Relaxed point defects in ScGa3N4 (Cm)

Each is one defect in a periodic cell, named by the atoms that it adds and removes. Nearby atoms may have rearranged, and its site needn't be the most stable one. Unless it was free, the lattice is the bulk crystal's, which may come from another functional.

One interstitial N atom (Ga27N37Sc9, charge +3), loosely relaxed in r2SCAN:
73
Lattice="0 -9.7905 0 9.2368 0 4.9791 -8.6456 -4.8952 4.9909" pbc="T T T"
N 0.055 -8.168 1.189
N 0.121 -4.902 1.215
N 0.045 -1.644 1.188
N 2.396 -9.814 1.773
Ga 1.844 -4.893 2.088
Ga 1.551 -7.738 2.222
Ga 1.551 -2.047 2.217
Ga -1.37 -4.898 2.444
Ga -1.413 -11.42 2.486
Ga -1.411 -8.176 2.482
N -1.25 -9.795 3.526
N -1.238 -6.534 3.52
N 4.713 -4.898 3.515
N -1.241 -3.268 3.525
N 4.776 -8.14 3.558
N 4.775 -1.655 3.56
N 7.287 -9.789 3.944
Ga -5.445 -4.892 3.931
N -4.547 -3.247 3.947
N 1.382 -11.447 4.039
N -4.557 -9.788 4.006
N 1.387 -8.132 4.04
N -4.548 -6.535 3.954
N 7.39 -6.497 3.983
N 1.406 -4.894 4.003
N 7.388 -3.293 3.982
Ga -5.535 -11.41 4.482
Ga 0.412 -9.789 4.521
Ga -5.535 -8.168 4.484
Ga 6.399 -4.894 4.495
Ga 6.457 -8.066 4.581
Ga 0.411 -6.488 4.563
Ga 0.41 -3.3 4.56
Ga 6.456 -1.725 4.582
Sc 9.153 -0.008 4.941
Sc -2.721 -9.796 4.994
Sc 3.266 -8.162 4.978
Sc -2.708 -6.527 4.975
Sc 3.254 -4.901 4.982
Sc -2.712 -3.274 4.977
Sc 3.26 -1.637 4.975
N -2.603 -11.444 6.183
N 3.367 -9.797 6.174
N -2.6 -8.148 6.183
N 3.385 -6.539 6.188
N -2.438 -4.902 6.167
N 3.383 -3.263 6.186
N -5.238 -4.84 6.271
N 0.156 -13.027 6.499
N -5.821 -11.418 6.499
N 6.108 -11.409 6.503
N 0.128 -9.791 6.483
N -5.818 -8.157 6.503
N 6.109 -8.176 6.502
N 0.157 -6.554 6.503
N 6.104 -4.896 6.478
Ga 5.14 -6.556 6.993
Ga -0.713 -4.897 7.021
Ga 5.138 -3.235 6.992
Ga -0.873 -11.41 7.051
Ga 5.082 -9.793 7.064
Ga -0.871 -8.172 7.053
Ga 1.894 -13.002 7.398
Ga 1.893 -9.792 7.412
Ga 1.896 -6.584 7.399
Ga -4.035 -11.426 7.451
Ga -4.032 -8.159 7.452
Ga -3.342 -4.898 7.798
N 2.026 -11.414 8.494
N 2.029 -8.171 8.495
N 1.982 -4.898 8.463
Sc 0.56 -11.403 9.938
Sc 0.558 -8.192 9.936

One interstitial N atom (Ga27N37Sc9, charge -1), relaxed in r2SCAN:
73
Lattice="0 -9.7905 0 9.2368 0 4.9791 -8.6456 -4.8952 4.9909" pbc="T T T"
N 0.133 -8.173 1.195
N 0.145 -4.905 1.183
N 0.128 -1.642 1.194
Ga 1.962 -4.975 1.869
Ga 1.862 -8.168 2.076
Ga 1.859 -1.659 2.065
Ga -1.328 -8.179 2.446
Ga -1.352 -1.64 2.429
Ga -1.308 -4.907 2.453
N -1.228 -9.818 3.514
N 4.75 -8.168 3.504
N -1.19 -6.543 3.516
N 4.816 -4.905 3.49
N -1.217 -3.261 3.511
N 4.758 -1.65 3.501
N 1.955 -5.573 3.616
N -4.504 -9.807 3.956
N 1.393 -8.278 3.994
N -4.484 -6.538 4.002
N 7.412 -6.539 4.026
N -4.475 -3.31 3.965
N 7.41 -3.284 4.013
N 1.441 -1.656 3.985
N 7.405 -0.013 3.994
Ga -5.447 -11.474 4.417
Ga 0.456 -9.848 4.512
Ga -5.458 -8.167 4.47
Ga 6.436 -8.17 4.501
Ga 0.467 -6.612 4.549
Ga -5.472 -4.913 4.496
Ga 6.452 -4.911 4.516
Ga 6.445 -1.647 4.492
Ga 0.405 -3.178 4.597
N 1.262 -4.82 4.736
Sc 3.235 -8.096 4.927
Sc -2.688 -9.814 4.975
Sc -2.653 -6.545 4.988
Sc 3.321 -4.91 5
Sc -2.673 -3.282 4.991
Sc 3.287 -1.62 4.967
N 3.406 -9.749 6.141
N -2.554 -11.435 6.187
N -2.553 -8.184 6.18
N 3.437 -6.551 6.23
N -2.549 -4.917 6.192
N 3.436 -3.203 6.199
N -5.726 -11.524 6.345
N -5.768 -8.166 6.447
N 0.16 -9.823 6.502
N 6.153 -8.167 6.483
N -5.791 -4.925 6.483
N 6.155 -4.909 6.49
N 6.134 -1.633 6.467
N 0.108 -13.016 6.576
N 0.132 -6.617 6.564
Ga 5.134 -9.784 7.018
Ga 5.157 -3.275 7.038
Ga -0.855 -11.417 7.106
Ga -0.842 -8.209 7.09
Ga 5.16 -6.541 7.063
Ga -0.807 -4.925 7.059
Ga -4.048 -11.422 7.423
Ga 1.949 -9.798 7.407
Ga -4.02 -8.186 7.43
Ga 1.929 -6.537 7.414
Ga -4.028 -4.909 7.429
Ga 1.928 -3.279 7.383
N 2.08 -11.431 8.472
N 2.082 -8.177 8.498
N 2.072 -4.901 8.49
Sc 0.625 -11.441 9.947
Sc 0.613 -8.165 9.95
Sc 0.605 -4.905 9.952

One interstitial N atom (Ga27N37Sc9, charge -3), loosely relaxed in r2SCAN:
73
Lattice="0 -9.7905 0 9.2368 0 4.9791 -8.6456 -4.8952 4.9909" pbc="T T T"
Sc 0.045 -9.782 0.047
Sc 0.045 -3.284 0.048
N 0.109 -1.638 1.248
N 0.145 -8.163 1.257
N 0.146 -4.906 1.259
N 2.856 -9.77 1.543
N 2.856 -3.287 1.542
Ga 1.85 -1.635 2.126
Ga 1.907 -8.023 2.201
Ga 1.906 -5.035 2.205
Ga -1.427 -1.635 2.438
Ga -1.32 -8.171 2.496
Ga 4.452 -6.53 2.506
Ga -1.32 -4.891 2.496
N -1.33 -9.84 3.54
N 4.881 -8.227 3.523
N -1.19 -6.531 3.536
N 2.708 -6.526 3.487
N 4.884 -4.831 3.523
N -1.333 -3.221 3.54
N 4.769 -1.635 3.514
N -4.503 -9.755 3.9
N -4.505 -3.297 3.899
N 1.399 -11.423 4.037
N -4.516 -6.525 4.034
N 1.219 -8.352 4.086
N 7.509 -6.527 4.081
N 1.219 -4.7 4.09
Ga -5.47 -11.421 4.275
Ga -5.481 -8.177 4.532
Ga 6.503 -8.157 4.528
Ga 0.585 -6.526 4.479
Ga -5.481 -4.876 4.532
Ga 6.503 -4.898 4.527
Ga 6.458 -1.633 4.489
Ga 0.348 -9.882 4.566
Ga 0.344 -3.172 4.567
Sc 3.209 -8.037 4.83
Sc 3.21 -5.023 4.828
Sc -2.756 -13.04 5.025
Sc -8.459 -11.429 5.034
Sc -2.754 -9.811 5.024
Sc -2.654 -6.531 4.972
Sc 3.268 -1.636 4.968
N -5.821 -11.425 6.095
N 3.383 -9.755 6.114
N 3.381 -3.308 6.113
N -2.601 -11.426 6.245
N -2.535 -8.145 6.185
N -2.536 -4.917 6.186
N 3.432 -6.53 6.252
N 6.082 -1.633 6.437
N 0.101 -13.025 6.546
N 0.104 -9.82 6.545
N 6.168 -8.146 6.494
N 0.195 -6.528 6.517
N 6.169 -4.908 6.494
Ga 5.112 -9.74 6.975
Ga 5.109 -3.316 6.974
Ga -0.882 -11.422 7.149
Ga -0.806 -8.15 7.07
Ga 5.146 -6.526 7.067
Ga -0.807 -4.905 7.071
Ga 1.922 -9.77 7.356
Ga 1.92 -3.287 7.355
Ga -3.999 -8.157 7.45
Ga 1.959 -6.529 7.452
Ga -4 -4.902 7.451
N 2.056 -11.423 8.355
N 2.065 -8.179 8.522
N 2.065 -4.88 8.522
N -1.179 -8.137 9.004
N -1.18 -4.917 9.004

One interstitial N atom (Ga27N37Sc9, charge +2, atomic moments summing to 0.7 μB), loosely relaxed in r2SCAN:
73
Lattice="0 -9.7905 0 9.2368 0 4.9791 -8.6456 -4.8952 4.9909" pbc="T T T"
N 0.029 -8.16 1.189
N 0.103 -4.898 1.217
N 0.023 -1.642 1.184
N 2.808 -6.537 1.516
N 2.39 -9.784 1.785
Ga 1.829 -4.891 2.086
Ga 1.613 -7.902 2.189
Ga 1.621 -1.875 2.169
Ga -1.38 -4.898 2.45
Ga -1.41 -11.422 2.483
Ga -1.409 -8.167 2.485
N -1.253 -9.794 3.534
N -1.251 -6.528 3.53
N 4.706 -4.897 3.506
N -1.252 -3.268 3.531
N 4.769 -1.646 3.55
N 4.77 -8.143 3.554
N -4.532 -6.557 3.927
N -4.532 -3.242 3.923
N 1.377 -11.437 4.038
N -4.556 -9.797 4.012
N 7.307 -9.789 3.951
N 7.386 -6.504 3.987
Ga -5.42 -4.901 4.037
N 1.397 -4.891 4.002
N 7.382 -3.286 3.984
N 1.373 -8.13 4.055
Ga -5.527 -11.425 4.5
Ga 0.415 -9.787 4.532
Ga -5.527 -8.17 4.494
Ga 6.396 -4.896 4.486
Ga 0.417 -3.281 4.545
Ga 6.453 -8.09 4.57
Ga 0.414 -6.498 4.553
Ga 6.453 -1.701 4.568
Sc -2.719 -9.796 4.998
Sc 9.166 -9.793 4.951
Sc 3.253 -8.168 4.975
Sc -2.717 -6.527 4.981
Sc 9.206 -6.509 4.962
Sc 3.244 -4.901 4.973
Sc -2.72 -3.275 4.981
Sc 3.251 -1.633 4.969
N -2.6 -11.444 6.189
N 3.36 -9.799 6.181
N -2.6 -8.149 6.189
N 3.38 -6.54 6.176
N -2.413 -4.901 6.162
N -5.186 -4.842 6.236
N 3.378 -3.263 6.173
N 0.169 -13.029 6.504
N 6.103 -11.409 6.498
N 0.123 -9.793 6.497
N 6.105 -8.184 6.497
N -5.833 -8.144 6.501
N 0.167 -6.552 6.512
N 6.101 -4.9 6.466
Ga 5.135 -6.56 6.989
Ga -0.708 -4.895 7.036
Ga 5.133 -3.244 6.985
Ga -0.868 -11.419 7.059
Ga 5.079 -9.797 7.067
Ga -0.868 -8.166 7.058
Ga 1.91 -13.015 7.413
Ga -4.052 -11.431 7.442
Ga 1.89 -9.798 7.425
Ga -4.051 -8.154 7.443
Ga 1.91 -6.576 7.414
Ga -3.435 -4.894 7.719
N 2.034 -11.42 8.506
N 2.033 -8.173 8.503
N 2.015 -4.9 8.482
Sc 0.557 -8.186 9.948

One interstitial N atom (Ga27N37Sc9, charge -2, atomic moments summing to 0.8 μB), loosely relaxed in r2SCAN:
73
Lattice="0 -9.7905 0 9.2368 0 4.9791 -8.6456 -4.8952 4.9909" pbc="T T T"
Sc 0.041 -9.779 0.045
Sc 0.038 -3.282 0.043
N 0.112 -1.637 1.239
N 0.148 -8.149 1.257
N 0.146 -4.914 1.256
N 2.849 -9.768 1.546
N 2.848 -3.285 1.544
Ga 1.845 -1.632 2.124
Ga 1.892 -8.043 2.189
Ga 1.888 -5.011 2.187
Ga -1.41 -1.634 2.44
Ga -1.33 -8.165 2.488
Ga 4.56 -6.534 2.464
Ga -1.332 -4.891 2.486
N 2.695 -6.54 3.389
N -1.301 -9.826 3.534
N 4.869 -8.207 3.509
N -1.225 -6.527 3.539
N 4.863 -4.856 3.508
N -1.301 -3.23 3.534
N 4.763 -1.636 3.516
N -4.5 -9.751 3.908
N -4.501 -3.298 3.91
N 1.4 -11.421 4.038
N -4.534 -6.524 4.02
N 7.449 -3.25 4.018
N 7.452 -0.015 4.021
N 1.241 -8.298 4.115
N 7.487 -6.526 4.066
N 1.243 -4.752 4.111
Ga -5.439 -11.419 4.298
Ga -5.49 -8.174 4.53
Ga 6.495 -8.156 4.527
Ga 0.484 -6.525 4.526
Ga -5.489 -4.877 4.531
Ga 6.491 -4.899 4.526
Ga 6.454 -1.633 4.496
Ga 0.366 -9.862 4.577
Ga 0.366 -3.192 4.575
Sc 3.23 -8.071 4.84
Sc 3.226 -4.996 4.838
Sc -2.734 -13.049 5.008
Sc -8.506 -11.426 5.017
Sc -2.735 -9.804 5.006
Sc -2.686 -6.531 4.981
Sc 3.269 -1.638 4.972
N -5.75 -11.417 6.149
N 3.387 -9.757 6.12
N 3.385 -3.311 6.119
N -2.556 -11.427 6.216
N -2.544 -8.152 6.187
N 3.408 -6.533 6.215
N -2.543 -4.913 6.188
N 6.089 -1.632 6.449
N 6.158 -8.143 6.49
N 0.167 -6.528 6.534
N 6.157 -4.91 6.49
N 0.117 -13.033 6.551
N 0.119 -9.815 6.552
Ga 5.119 -9.745 6.981
Ga 5.116 -3.309 6.983
Ga -0.853 -11.424 7.139
Ga -0.819 -8.158 7.081
Ga 5.131 -6.527 7.058
Ga -0.82 -4.899 7.083
Ga 1.93 -9.772 7.373
Ga -4.009 -8.158 7.445
Ga 1.944 -6.531 7.444
Ga -4.008 -4.903 7.447
Ga 1.929 -3.288 7.373
N 2.077 -11.424 8.397
N 2.06 -8.175 8.519
N 2.062 -4.887 8.518

N in place of one Sc atom (Ga27N37Sc8, charge +2), loosely relaxed in r2SCAN:
72
Lattice="0 -9.7905 0 9.2368 0 4.9791 -8.6456 -4.8952 4.9909" pbc="T T T"
N 0.003 -9.796 0.058
N 0.087 -8.574 0.873
N 0.086 -1.227 0.872
N 0.114 -4.901 1.153
Ga 1.876 -8.247 2.017
Ga 1.881 -1.554 2.022
Ga 1.833 -4.9 2.066
Ga -1.387 -11.335 2.38
Ga -1.387 -8.257 2.381
Ga -1.365 -4.901 2.386
N -1.188 -6.593 3.403
N -1.189 -3.208 3.403
N -1.214 -9.796 3.503
N 4.708 -4.901 3.519
N 4.823 -8.184 3.567
N 4.822 -1.621 3.566
N 1.437 -8.175 3.913
N 1.438 -1.624 3.915
N -4.534 -9.793 3.994
N -4.563 -6.498 4.021
N 1.427 -4.899 3.982
N -4.561 -3.299 4.021
Ga -5.497 -11.424 4.51
Ga 0.477 -9.795 4.488
Ga -5.498 -8.165 4.511
Ga 0.479 -6.544 4.462
Ga 6.416 -4.898 4.495
Ga 0.478 -3.255 4.462
Ga 6.512 -8.135 4.552
Ga -5.534 -4.899 4.597
Ga 6.51 -1.663 4.553
Sc -2.695 -9.798 4.977
Sc 3.27 -8.143 4.984
Sc -2.661 -6.525 4.951
Sc 3.24 -4.903 5.015
Sc -2.661 -3.28 4.951
Sc 3.271 -1.662 4.985
N -2.597 -11.451 6.171
N 3.346 -9.798 6.162
N -2.596 -8.146 6.17
N -2.483 -4.904 6.222
N 3.304 -6.516 6.276
N 3.304 -3.291 6.276
N -5.854 -11.459 6.485
N 0.134 -9.794 6.456
N 6.084 -8.162 6.487
N -5.853 -8.131 6.486
N 0.151 -6.548 6.466
N -5.712 -4.9 6.538
N 6.081 -4.899 6.475
N 0.151 -3.25 6.467
N 6.084 -1.634 6.487
Ga -0.858 -11.418 7.045
Ga 5.076 -9.793 7.048
Ga -0.858 -8.17 7.045
Ga 5.087 -6.516 7.074
Ga -0.737 -4.9 7.072
Ga 5.088 -3.282 7.075
Ga -4.045 -11.45 7.445
Ga 1.882 -9.799 7.423
Ga -4.045 -8.145 7.444
Ga 1.825 -13.026 7.511
Ga 1.825 -6.571 7.51
Ga -3.963 -4.902 7.467
N 2.03 -11.4 8.528
N 2.028 -8.198 8.528
N 1.726 -4.903 8.874
N -1.218 -11.403 8.977
N -1.219 -8.182 8.977
N -0.919 -4.895 9.154
Sc 0.597 -11.487 9.965
Sc 0.595 -8.103 9.966

N in place of one Sc atom (Ga27N37Sc8, charge -2), loosely relaxed in r2SCAN:
72
Lattice="0 -9.7905 0 9.2368 0 4.9791 -8.6456 -4.8952 4.9909" pbc="T T T"
Sc 0.047 -6.717 0.049
Sc 0.045 -3.073 0.051
N -0.384 -9.782 0.674
N 0.115 -4.896 1.111
N 0.148 -8.516 1.199
N 0.141 -1.266 1.187
Ga 1.819 -4.893 2.034
Ga 1.914 -1.51 2.049
Ga 1.919 -8.271 2.053
Ga -1.342 -11.35 2.421
Ga -1.344 -8.237 2.421
Ga -1.334 -4.898 2.39
N -1.178 -6.541 3.447
N -1.178 -3.256 3.449
N 4.688 -8.079 3.547
N 4.77 -4.897 3.499
N 4.688 -1.716 3.548
N -1.252 -9.794 3.593
N -4.518 -13.034 3.976
N 1.43 -11.403 3.972
N -4.533 -9.786 4.006
N 1.433 -8.174 3.978
N -4.515 -6.537 3.978
N 7.449 -6.544 4.018
N 1.456 -4.893 3.966
N 7.449 -3.242 4.017
Ga -5.503 -11.432 4.488
Ga 0.461 -9.788 4.523
Ga 6.431 -8.162 4.509
Ga -5.502 -8.142 4.488
Ga 0.485 -6.532 4.477
Ga -5.533 -4.89 4.516
Ga 6.481 -4.894 4.488
Ga 0.485 -3.256 4.478
Ga 6.431 -1.624 4.508
Sc -2.665 -6.547 4.912
Sc -2.668 -3.249 4.912
Sc 3.248 -11.419 4.988
Sc -2.712 -9.793 5.032
Sc 3.25 -8.166 4.988
Sc 3.299 -4.898 4.968
N -2.526 -4.899 6.02
N -2.566 -11.448 6.206
N 3.386 -9.794 6.216
N -2.567 -8.141 6.207
N 3.396 -6.533 6.167
N 3.394 -3.263 6.166
N -5.844 -11.432 6.469
N 0.148 -9.79 6.505
N 6.123 -8.16 6.491
N -5.849 -8.14 6.468
N 0.175 -6.531 6.458
N -5.618 -4.892 6.528
N 6.119 -4.893 6.465
N 0.176 -3.259 6.46
N 6.125 -1.627 6.491
Ga 5.119 -6.528 7.042
Ga -0.81 -4.896 7.025
Ga 5.119 -3.259 7.041
Ga -0.824 -11.444 7.077
Ga 5.128 -9.789 7.058
Ga -0.823 -8.136 7.076
Ga -4.065 -11.424 7.43
Ga -4.067 -8.16 7.429
Ga 1.903 -9.792 7.466
Ga 1.927 -6.472 7.465
Ga -3.743 -4.897 7.545
Ga 1.926 -3.324 7.466
N 2.037 -11.437 8.503
N 2.037 -8.148 8.504
N 2.113 -4.898 8.469
N -1.784 -4.892 8.646

N in place of one Sc atom (Ga27N37Sc8, charge -4), loosely relaxed in r2SCAN:
72
Lattice="0 -9.7905 0 9.2368 0 4.9791 -8.6456 -4.8952 4.9909" pbc="T T T"
N 0.074 -4.889 1.048
N 0.132 -8.091 1.204
N 0.233 -2.231 1.828
Ga -1.238 -10.899 1.887
Ga 1.797 -8.177 2.02
Ga 1.772 -4.847 1.975
Ga 1.922 -1.634 2.156
Ga -1.288 -8.091 2.4
Ga -1.302 -4.871 2.398
N -1.183 -9.728 3.463
N 4.783 -8.175 3.521
N -1.209 -6.52 3.508
N 4.726 -4.931 3.517
N 4.725 -1.694 3.514
N -1.344 -3.535 3.718
N 1.441 -4.859 3.924
N -4.543 -13.057 4.033
N -4.519 -9.763 4.006
N 1.454 -8.126 3.991
N -4.504 -6.503 4.002
N 7.358 -0.065 3.996
N 1.538 -11.366 4.151
Ga 0.405 -3.193 4.343
Ga -5.484 -11.414 4.503
Ga 0.498 -9.773 4.484
Ga 6.492 -8.196 4.53
Ga -5.487 -8.124 4.526
Ga 0.475 -6.486 4.47
Ga -5.597 -4.885 4.513
Ga 6.431 -4.949 4.492
Ga 6.436 -1.735 4.526
Sc -2.646 -9.8 4.909
Sc 3.284 -8.13 4.95
Sc -2.652 -6.473 4.967
Sc 3.246 -4.87 4.959
Sc 9.14 -2.93 4.96
N 8.262 -0.851 4.953
Sc -2.723 -13.076 5.06
Sc 3.362 -11.397 5.069
N -2.561 -8.162 6.124
N -2.559 -11.367 6.2
N 3.379 -9.701 6.214
N 3.404 -6.515 6.154
N 3.433 -3.278 6.185
N -2.539 -4.931 6.285
N -5.798 -11.418 6.475
N 6.005 -11.401 6.501
N 0.156 -9.771 6.475
N -5.725 -8.175 6.489
N 6.125 -8.143 6.497
N 0.174 -6.526 6.471
N -5.771 -4.901 6.525
N 6.126 -4.898 6.471
N 0.178 -3.241 6.473
Ga -0.818 -11.43 7.047
Ga -0.846 -8.159 7.031
Ga 5.102 -9.756 7.069
Ga 5.123 -6.501 7.054
Ga -0.756 -4.881 7.102
Ga 5.154 -3.268 7.112
Ga -4.047 -11.432 7.425
Ga -4.002 -8.203 7.414
Ga 1.927 -3.279 7.436
Ga 1.905 -9.731 7.461
Ga 1.928 -6.467 7.463
Ga -4.024 -4.935 7.471
N 2.107 -11.39 8.448
N 2.104 -4.866 8.42
N 2.061 -8.106 8.526
N -1.33 -8.262 8.897
N -1.269 -11.454 8.957
Sc 0.605 -11.493 9.906

N in place of one Sc atom (Ga27N37Sc8, charge +1, atomic moments summing to 0.8 μB), loosely relaxed in r2SCAN:
72
Lattice="0 -9.7905 0 9.2368 0 4.9791 -8.6456 -4.8952 4.9909" pbc="T T T"
Sc -0.011 -6.629 0.009
Sc -0.011 -3.172 0.009
N 0.316 -9.798 0.206
N 0.238 -8.579 0.94
N 0.239 -1.225 0.942
N 0.112 -4.901 1.126
Ga 1.942 -8.228 2.065
Ga 1.824 -4.9 2.054
Ga 1.942 -1.571 2.066
Ga -1.358 -11.328 2.344
Ga -1.358 -8.269 2.343
Ga -1.356 -4.903 2.375
N -1.163 -6.601 3.376
N -1.165 -3.204 3.378
N -1.214 -9.798 3.491
N 4.716 -8.141 3.54
N 4.713 -4.9 3.526
N 4.717 -1.661 3.54
N 1.439 -1.628 3.95
N -4.535 -9.792 3.991
N 1.441 -8.174 3.95
N -4.547 -6.519 4.01
N 1.43 -4.9 3.977
N -4.549 -3.277 4.01
Ga -5.505 -11.42 4.508
Ga 0.475 -9.796 4.492
Ga -5.505 -8.167 4.508
Ga 6.445 -8.185 4.476
Ga 0.481 -6.542 4.477
Ga 6.428 -4.897 4.489
Ga 0.481 -3.26 4.478
Ga 6.445 -1.61 4.478
Ga -5.459 -4.9 4.624
Sc -2.653 -6.547 4.915
Sc -2.654 -3.258 4.916
Sc -2.692 -9.798 4.976
Sc 3.256 -8.137 5.014
Sc 3.244 -4.902 5.018
Sc 3.255 -1.667 5.013
N -2.564 -4.904 6.108
N -2.595 -11.445 6.173
N 3.352 -9.798 6.187
N -2.596 -8.152 6.173
N 3.296 -6.498 6.298
N 3.295 -3.306 6.297
N -5.845 -11.435 6.478
N 0.129 -9.794 6.463
N -5.845 -8.154 6.478
N 6.094 -8.161 6.463
N 0.137 -6.526 6.475
N 6.084 -4.898 6.475
N 0.139 -3.271 6.477
N 6.093 -1.636 6.465
N -5.686 -4.9 6.555
Ga 5.097 -9.792 7.042
Ga -0.859 -11.427 7.056
Ga -0.859 -8.16 7.056
Ga 5.096 -6.524 7.066
Ga -0.856 -4.898 7.073
Ga 5.095 -3.274 7.067
Ga -4.061 -11.43 7.436
Ga 1.874 -9.798 7.434
Ga -4.061 -8.162 7.436
Ga 1.815 -13.054 7.543
Ga 1.814 -6.541 7.541
Ga -3.942 -4.901 7.477
N 2.013 -11.405 8.537
N 2.012 -8.191 8.536
N -1.34 -4.898 8.915
N -1.236 -11.422 8.982
N -1.236 -8.163 8.982
N 1.815 -4.902 8.974

N in place of one Sc atom (Ga27N37Sc8, charge -1, atomic moments summing to 0.7 μB), loosely relaxed in r2SCAN:
72
Lattice="0 -9.7905 0 9.2368 0 4.9791 -8.6456 -4.8952 4.9909" pbc="T T T"
Sc 0.038 -6.708 0.034
Sc 0.038 -3.084 0.034
N -0.336 -9.788 0.742
N 0.112 -4.896 1.084
N 0.164 -8.55 1.221
N 0.161 -1.239 1.218
Ga 1.818 -4.893 2.027
Ga 1.96 -8.274 2.081
Ga 1.958 -1.509 2.079
Ga -1.338 -4.896 2.372
Ga -1.376 -11.363 2.456
Ga -1.377 -8.218 2.455
N -1.163 -6.541 3.424
N -1.163 -3.25 3.426
N 4.687 -8.086 3.543
N 4.767 -4.897 3.488
N 4.688 -1.707 3.543
N -1.257 -9.791 3.588
N -4.519 -13.039 3.971
N 1.435 -11.4 3.975
N -4.539 -9.787 4.006
N 1.436 -8.177 3.978
N -4.517 -6.533 3.974
N 1.455 -4.893 3.954
Ga -5.503 -11.434 4.483
Ga 0.463 -9.788 4.526
Ga 6.425 -8.159 4.497
Ga -5.503 -8.141 4.484
Ga 0.497 -6.53 4.476
Ga -5.535 -4.891 4.509
Ga 6.474 -4.893 4.479
Ga 0.498 -3.257 4.477
Ga 6.426 -1.624 4.496
Sc -2.664 -6.544 4.907
Sc -2.665 -3.254 4.908
Sc 3.253 -11.422 4.997
Sc -2.722 -9.794 5.038
Sc 3.254 -8.163 4.998
Sc 3.297 -4.897 4.961
N -2.519 -4.9 6.02
N -2.57 -11.456 6.2
N 3.379 -9.794 6.22
N -2.571 -8.134 6.201
N 3.388 -6.523 6.176
N 3.387 -3.272 6.175
N 0.174 -6.53 6.449
N -5.855 -11.439 6.463
N 0.143 -9.79 6.499
N 6.125 -8.163 6.486
N -5.858 -8.135 6.464
N -5.604 -4.892 6.52
N 6.118 -4.893 6.457
N 0.176 -3.26 6.451
N 6.127 -1.623 6.485
Ga 5.116 -6.523 7.038
Ga -0.806 -4.896 7.02
Ga 5.116 -3.262 7.036
Ga -0.824 -11.446 7.067
Ga 5.118 -9.788 7.059
Ga -0.825 -8.135 7.066
Ga -4.067 -11.427 7.424
Ga -4.068 -8.157 7.425
Ga 1.893 -9.793 7.463
Ga 1.917 -6.465 7.465
Ga -3.748 -4.897 7.535
Ga 1.917 -3.331 7.466
N 2.025 -11.44 8.509
N 2.026 -8.146 8.508
N 2.058 -4.899 8.517
N -1.731 -4.891 8.669
N -1.193 -11.437 9.004
N -1.194 -8.139 9.003

N in place of one Sc atom (Ga27N37Sc8, charge -3, atomic moments summing to 0.7 μB), loosely relaxed in r2SCAN:
72
Lattice="0 -9.7905 0 9.2368 0 4.9791 -8.6456 -4.8952 4.9909" pbc="T T T"
N 0.097 -4.774 1.08
N 0.126 -8.061 1.236
N 0.179 -1.64 1.391
Ga 1.802 -8.199 2.022
Ga 1.795 -4.856 2.001
Ga 1.868 -1.583 2.091
Ga -1.295 -8.175 2.412
Ga -1.302 -4.865 2.391
Ga -1.314 -11.379 2.459
N 4.783 -8.177 3.536
N -1.224 -6.496 3.507
N 4.69 -4.937 3.534
N -1.233 -3.268 3.546
N -1.227 -9.76 3.583
N 4.777 -1.643 3.559
N 1.428 -4.876 3.947
N 1.491 -11.38 4.046
N -4.53 -9.78 4.023
N 1.463 -8.155 3.996
N -4.505 -6.531 4.026
N 7.294 -3.479 3.977
N -4.519 -13.068 4.053
Ga 0.491 -3.216 4.448
Ga -5.491 -11.428 4.524
Ga 0.485 -9.769 4.524
Ga 6.498 -8.181 4.534
Ga -5.505 -8.139 4.539
Ga 0.475 -6.528 4.457
Ga 6.39 -5.019 4.522
Ga -5.58 -4.904 4.53
Ga 6.366 -1.913 4.65
Sc -2.677 -13.055 5.001
Sc 3.295 -11.41 5.02
Sc -2.697 -9.779 5.005
Sc 3.292 -8.167 4.971
Sc -2.66 -6.51 4.984
Sc 3.236 -4.901 4.993
N -2.568 -11.416 6.21
N 3.402 -9.772 6.214
N -2.573 -8.144 6.202
N 3.418 -6.55 6.167
N -2.504 -4.892 6.215
N 3.427 -3.263 6.177
N 0.221 -12.97 6.4
N 0.177 -6.523 6.431
N -5.806 -11.417 6.492
N 0.164 -9.761 6.507
N 6.129 -8.189 6.509
N -5.762 -8.143 6.518
N -5.723 -4.89 6.529
N 6.112 -4.93 6.511
N 6.083 -11.471 6.598
Ga -0.694 -4.822 6.958
Ga -0.818 -11.408 7.067
Ga 5.126 -9.8 7.089
Ga -0.85 -8.134 7.098
Ga 5.125 -6.552 7.085
Ga 5.106 -3.318 7.125
Ga -4.062 -11.447 7.442
Ga 1.923 -9.755 7.472
Ga -4.029 -8.181 7.462
Ga 1.918 -6.474 7.458
Ga -3.978 -4.905 7.458
Ga 1.928 -3.282 7.47
N 2.129 -4.882 8.424
N 2.091 -11.408 8.483
N 2.068 -8.121 8.509
N -0.924 -14.376 8.828
N -1.258 -11.459 8.97
N -0.719 -5.879 9.202
Sc 0.489 -7.765 9.88
Sc 0.599 -11.448 9.959
